Relaxed structures: Ta4MoSSe9

In Ta4MoSSe9, every Mo atom was replaced by Ti, Hf or W. Each began in the structure of Ta4MoSSe9, and the atoms and the lattice relaxed within its symmetry.

Ta4TiSSe9 (R3m), relaxed in rVV10:
{"group": "R3m", "cell": {"a": 3.488, "c": 96.377}, "sites": [["S", "3a", 0, 0, 0.1155], ["Se", "3a", 0, 0, 0.1489], ["Se", "3a", 0, 0, 0.315], ["Se", "3a", 0, 0, 0.3501], ["Se", "3a", 0, 0, 0.5147], ["Se", "3a", 0, 0, 0.5499], ["Se", "3a", 0, 0, 0.7157], ["Se", "3a", 0, 0, 0.7508], ["Se", "3a", 0, 0, 0.9154], ["Se", "3a", 0, 0, 0.9494], ["Ta", "3a", 0, 0, 0.199], ["Ta", "3a", 0, 0, 0.3999], ["Ta", "3a", 0, 0, 0.7977], ["Ta", "3a", 0, 0, 0.9992], ["Ti", "3a", 0, 0, 0.5991]]}

Ta4HfSSe9 (R3m), relaxed in rVV10:
{"group": "R3m", "cell": {"a": 3.523, "c": 96.757}, "sites": [["Hf", "3a", 0, 0, 0.5992], ["S", "3a", 0, 0, 0.1153], ["Se", "3a", 0, 0, 0.1484], ["Se", "3a", 0, 0, 0.3159], ["Se", "3a", 0, 0, 0.3507], ["Se", "3a", 0, 0, 0.514], ["Se", "3a", 0, 0, 0.5489], ["Se", "3a", 0, 0, 0.716], ["Se", "3a", 0, 0, 0.7509], ["Se", "3a", 0, 0, 0.9145], ["Se", "3a", 0, 0, 0.9505], ["Ta", "3a", 0, 0, 0], ["Ta", "3a", 0, 0, 0.1981], ["Ta", "3a", 0, 0, 0.4002], ["Ta", "3a", 0, 0, 0.7974]]}

Ta4WSSe9 (R3m), relaxed in rVV10:
{"group": "R3m", "cell": {"a": 3.458, "c": 96.706}, "sites": [["S", "3a", 0, 0, 0.8846], ["Se", "3a", 0, 0, 0.0505], ["Se", "3a", 0, 0, 0.0848], ["Se", "3a", 0, 0, 0.2491], ["Se", "3a", 0, 0, 0.2844], ["Se", "3a", 0, 0, 0.4501], ["Se", "3a", 0, 0, 0.4854], ["Se", "3a", 0, 0, 0.6497], ["Se", "3a", 0, 0, 0.685], ["Se", "3a", 0, 0, 0.8511], ["Ta", "3a", 0, 0, 0.0007], ["Ta", "3a", 0, 0, 0.2023], ["Ta", "3a", 0, 0, 0.6], ["Ta", "3a", 0, 0, 0.8011], ["W", "3a", 0, 0, 0.4009]]}
